Relaxed structures from a DFT study of these cases:
- the sublimation Al2(C4H10NO)2(Me)4(s) → Al2(C4H10NO)2(Me)4(g) (C4H10NO has SMILES CNCCC[O-]); molecular crystal, 2 formula units per primitive cell
- the sublimation 1/2 Al2(C4H10NO)2(Me)4(s) → AlC6H16NO(g) (C4H10NO has SMILES CNCCC[O-]); molecular crystal, 2 formula units per primitive cell
- gaseous Al2(C4H10NO)2(Me)4 in the saturated vapor over solid Al2(C4H10NO)2(Me)4 (C4H10NO has SMILES CNCCC[O-]); molecular crystal, 2 formula units per primitive cell
- gaseous AlC6H16NO in the saturated vapor over solid Al2(C4H10NO)2(Me)4 (C4H10NO has SMILES CNCCC[O-]); molecular crystal, 2 formula units per primitive cell
- gaseous Al2(C4H10NO)2(Me)4 (C4H10NO has SMILES CNCCC[O-]); 2 formula units per primitive cell
- gaseous AlC6H16NO, the monomer of Al2(C4H10NO)2(Me)4 (C4H10NO has SMILES CNCCC[O-]); 2 formula units per primitive cell

They can include metastable forms, forms that only their symmetry keeps from distorting, and reference structures, such as a clean host or a free molecule. Many lattices were held, and may come from another functional.

The crystal (AlC6H16NO), relaxed in rev-vdW-DF2 with the lattice free:
{"group": "P2_1/c", "cell": {"a": 6.534, "b": 11.601, "c": 11.162, "beta": 91.04}, "sites": [["Al", "4e", 0.0442, 0.0483, 0.1241], ["C", "4e", 0.2012, 0.6853, 0.5501], ["C", "4e", 0.2032, 0.5339, 0.2729], ["C", "4e", 0.2091, 0.1946, 0.122], ["C", "4e", 0.2173, 0.0248, 0.383], ["C", "4e", 0.311, 0.6401, 0.7624], ["C", "4e", 0.3783, 0.6804, 0.6397], ["H", "4e", 0.0805, 0.5204, 0.9143], ["H", "4e", 0.0839, 0.7458, 0.5837], ["H", "4e", 0.1366, 0.2328, 0.5734], ["H", "4e", 0.1712, 0.6867, 0.7888], ["H", "4e", 0.1864, 0.118, 0.3824], ["H", "4e", 0.1938, 0.5806, 0.1868], ["H", "4e", 0.2375, 0.0571, 0.7515], ["H", "4e", 0.247, 0.2273, 0.2129], ["H", "4e", 0.2548, 0.7199, 0.464], ["H", "4e", 0.3359, 0.5691, 0.3239], ["H", "4e", 0.3458, 0.007, 0.4462], ["H", "4e", 0.3575, 0.1794, 0.078], ["H", "4e", 0.3958, 0.0256, 0.2359], ["H", "4e", 0.4316, 0.6579, 0.831], ["H", "4e", 0.4441, 0.7322, 0.1481], ["H", "4e", 0.4991, 0.1239, 0.8938], ["N", "4e", 0.2631, 0.5153, 0.761], ["O", "4e", 0.1101, 0.5757, 0.5282]]}

A free molecule (2 Al, 12 C, 32 H, 2 N and 2 O atoms), relaxed in rev-vdW-DF2:
50
pbc="F F F"
H -0.665 -2.247 1.893
H -1.315 -2.784 0.324
H 0.665 2.247 -1.893
H 1.315 2.784 -0.324
H -3.085 -2.694 1.999
H -3.411 -1.504 0.725
H 3.085 2.694 -1.999
H 3.411 1.504 -0.725
H -3.855 1.729 3.408
H -2.673 2.731 2.497
H -2.11 1.669 3.811
H 3.855 -1.729 -3.408
H 2.673 -2.731 -2.497
H 2.11 -1.669 -3.811
H -3.809 -0.681 3.138
H -2.051 -0.803 3.399
H 3.809 0.681 -3.138
H 2.051 0.803 -3.399
H -1.173 3.233 -0.453
H -2.725 2.626 0.104
H -1.915 1.856 -1.267
H 1.428 1.469 2.254
H 0.114 2.463 2.904
H 0.214 0.745 3.312
H 1.173 -3.233 0.453
H 2.725 -2.626 -0.104
H 1.915 -1.856 1.267
H -1.428 -1.469 -2.254
H -0.114 -2.463 -2.904
H -0.214 -0.745 -3.312
H -3.273 0.788 1.254
H 3.273 -0.788 -1.254
O -0.783 -0.798 0.41
O 0.783 0.798 -0.41
C -1.319 -1.949 1.049
C 1.319 1.949 -1.049
C -2.734 -1.741 1.567
C 2.734 1.741 -1.567
C -2.833 1.763 2.99
C 2.833 -1.763 -2.99
C -2.826 -0.652 2.626
C 2.826 0.652 -2.626
C -1.736 2.301 -0.27
C 0.349 1.468 2.485
C 1.736 -2.301 0.27
C -0.349 -1.468 -2.485
N -2.602 0.676 2.023
N 2.602 -0.676 -2.023
Al -0.719 0.994 0.867
Al 0.719 -0.994 -0.867

A free molecule (1 Al, 6 C, 16 H, 1 N and 1 O atoms), relaxed in rev-vdW-DF2:
25
pbc="F F F"
H 0.482 0.01 -2.684
H 2.146 -0.621 -2.643
H 2.09 1.751 -1.959
H 2.648 0.726 -0.621
H -0.218 2.259 2.11
H -0.852 0.632 2.54
H -1.577 1.542 1.187
H 1.005 2.551 0.065
H -0.237 1.769 -0.944
H -0.395 -3.411 1.257
H -0.971 -2.16 2.361
H 0.769 -2.341 2.04
H -2.567 -1.569 -1.258
H -2.903 -0.457 0.07
H -2.159 0.138 -1.428
H 1.155 0.425 1.268
O 0.934 -1.311 -1.13
C 1.314 -0.275 -2
C 1.767 0.978 -1.24
C -0.637 1.32 1.711
C 0.678 1.582 -0.356
C -0.229 -2.366 1.57
C -2.16 -0.701 -0.71
N 0.294 0.67 0.763
Al -0.376 -1.141 0.03
